Relaxed structures from a DFT study of CH2CCH2 adsorbed on N-terminated ε-TaN(10-11)

They can include metastable forms and reference structures, such as a clean host or a free molecule. Learned potentials proposed many of the starting structures, and made any amorphous part.

A slab (C3H4N48Ta48), relaxed in rev-vdW-DF2 with the first 56 atoms held:
103
Lattice="10.7408 0 0 0 10.4199 0 0 0 25" pbc="T T F"
N 3.712 1.023 6
N 9.083 3.628 6
N 3.712 6.233 6
N 9.083 8.838 6
Ta 5.541 0 6.553
Ta 0.17 2.605 6.553
Ta 5.541 5.21 6.553
Ta 0.17 7.815 6.553
Ta 2.224 0 6.961
N 7.594 0.559 6.961
Ta 7.594 2.605 6.961
N 2.224 3.164 6.961
Ta 2.224 5.21 6.961
N 7.594 5.769 6.961
Ta 7.594 7.815 6.961
N 2.224 8.374 6.961
Ta 9.648 0 7.369
Ta 4.277 2.605 7.369
Ta 9.648 5.21 7.369
Ta 4.277 7.815 7.369
N 0.735 1.023 7.922
N 6.106 3.628 7.922
N 0.735 6.233 7.922
N 6.106 8.838 7.922
N 5.292 1.023 8.447
N 10.662 3.628 8.447
N 5.292 6.233 8.447
N 10.662 8.838 8.447
Ta 7.12 0 9
Ta 1.75 2.605 9
Ta 7.12 5.21 9
Ta 1.75 7.815 9
Ta 3.803 0 9.408
N 9.174 0.559 9.408
Ta 9.174 2.605 9.408
N 3.803 3.164 9.408
Ta 3.803 5.21 9.408
N 9.174 5.769 9.408
Ta 9.174 7.815 9.408
N 3.803 8.374 9.408
Ta 0.486 0 9.816
Ta 5.857 2.605 9.816
Ta 0.486 5.21 9.816
Ta 5.857 7.815 9.816
N 2.315 1.023 10.369
N 7.685 3.628 10.369
N 2.315 6.233 10.369
N 7.685 8.838 10.369
N 6.872 1.023 10.894
N 1.501 3.628 10.894
N 6.872 6.233 10.894
N 1.501 8.838 10.894
Ta 8.7 0 11.447
Ta 3.33 2.605 11.447
Ta 8.7 5.21 11.447
Ta 3.33 7.815 11.447
Ta 0.021 7.797 11.839
N 5.384 8.372 11.849
Ta 5.367 10.414 11.819
N 0.002 0.553 11.867
Ta 0.018 2.595 11.86
N 5.385 3.156 11.858
Ta 5.395 5.197 11.852
N 0.01 5.758 11.852
Ta 2.056 0.001 12.274
Ta 7.437 2.608 12.269
Ta 2.069 5.205 12.257
Ta 7.453 7.806 12.265
N 3.906 1.019 12.79
N 9.268 3.634 12.791
N 3.902 6.229 12.791
N 9.293 8.839 12.807
N 3.058 3.608 13.32
N 3.044 8.818 13.327
N 8.412 1.008 13.363
N 8.44 6.224 13.391
Ta 4.991 2.612 13.94
Ta 10.357 5.187 13.928
Ta 4.963 7.839 13.92
Ta 10.332 10.406 13.948
Ta 1.515 7.767 14.232
N 1.635 0.607 14.316
Ta 1.523 2.613 14.256
N 7.01 3.204 14.321
Ta 6.857 5.219 14.265
N 1.634 5.748 14.319
N 6.957 8.38 14.255
Ta 6.88 10.38 14.325
Ta 3.74 0.038 14.602
Ta 9.063 2.614 14.618
Ta 3.724 5.233 14.592
Ta 9.055 7.903 14.709
N 0.023 3.554 15.145
N 0.101 8.762 15.106
N 5.357 0.982 15.18
N 5.363 6.19 15.154
C 8.463 10.116 15.814
C 9.482 0.766 16.015
H 9.044 1.685 16.537
C 8.449 8.902 16.639
H 10.323 0.511 16.684
H 7.455 8.537 16.931
H 9.175 8.858 17.462

A slab (C3H4N48Ta48), relaxed in rev-vdW-DF2 with the first 56 atoms held:
103
Lattice="10.7408 0 0 0 10.4199 0 0 0 25" pbc="T T F"
N 3.712 1.023 6
N 9.083 3.628 6
N 3.712 6.233 6
N 9.083 8.838 6
Ta 5.541 0 6.553
Ta 0.17 2.605 6.553
Ta 5.541 5.21 6.553
Ta 0.17 7.815 6.553
Ta 2.224 0 6.961
N 7.594 0.559 6.961
Ta 7.594 2.605 6.961
N 2.224 3.164 6.961
Ta 2.224 5.21 6.961
N 7.594 5.769 6.961
Ta 7.594 7.815 6.961
N 2.224 8.374 6.961
Ta 9.648 0 7.369
Ta 4.277 2.605 7.369
Ta 9.648 5.21 7.369
Ta 4.277 7.815 7.369
N 0.735 1.023 7.922
N 6.106 3.628 7.922
N 0.735 6.233 7.922
N 6.106 8.838 7.922
N 5.292 1.023 8.447
N 10.662 3.628 8.447
N 5.292 6.233 8.447
N 10.662 8.838 8.447
Ta 7.12 0 9
Ta 1.75 2.605 9
Ta 7.12 5.21 9
Ta 1.75 7.815 9
Ta 3.803 0 9.408
N 9.174 0.559 9.408
Ta 9.174 2.605 9.408
N 3.803 3.164 9.408
Ta 3.803 5.21 9.408
N 9.174 5.769 9.408
Ta 9.174 7.815 9.408
N 3.803 8.374 9.408
Ta 0.486 0 9.816
Ta 5.857 2.605 9.816
Ta 0.486 5.21 9.816
Ta 5.857 7.815 9.816
N 2.315 1.023 10.369
N 7.685 3.628 10.369
N 2.315 6.233 10.369
N 7.685 8.838 10.369
N 6.872 1.023 10.894
N 1.501 3.628 10.894
N 6.872 6.233 10.894
N 1.501 8.838 10.894
Ta 8.7 0 11.447
Ta 3.33 2.605 11.447
Ta 8.7 5.21 11.447
Ta 3.33 7.815 11.447
Ta 5.382 5.205 11.839
Ta 0.027 7.789 11.842
N 0.009 0.559 11.86
Ta 0.011 2.599 11.857
N 5.387 3.164 11.851
N 0.011 5.749 11.852
N 5.383 8.379 11.86
Ta 5.386 10.415 11.852
Ta 2.061 -0.001 12.275
Ta 7.444 2.606 12.268
Ta 2.067 5.205 12.258
Ta 7.436 7.821 12.269
N 3.905 1.024 12.799
N 9.255 3.632 12.798
N 3.9 6.237 12.793
N 9.293 8.826 12.791
N 3.039 3.607 13.323
N 8.411 6.212 13.314
N 3.053 8.819 13.336
N 8.435 0.976 13.371
Ta 4.975 2.632 13.932
Ta 10.335 5.182 13.919
Ta 4.982 7.851 13.941
Ta 10.362 10.388 13.928
N 6.947 3.247 14.236
Ta 6.853 5.237 14.25
Ta 1.526 7.762 14.242
N 1.633 0.6 14.34
Ta 1.49 2.616 14.266
N 1.626 5.759 14.31
Ta 6.92 0.025 14.438
N 7.027 8.417 14.35
Ta 3.741 0.051 14.606
Ta 3.721 5.244 14.592
Ta 9.104 7.797 14.582
Ta 8.996 2.588 14.69
N 10.733 3.561 15.136
N 0.036 8.689 15.135
N 5.325 1.027 15.2
N 5.359 6.192 15.161
C 9.611 0.86 16.091
H 9.961 10.233 16.107
C 8.157 1.052 16.158
H 10.234 1.432 16.802
C 7.773 2.206 16.836
H 6.739 2.554 16.81
H 8.42 2.652 17.606
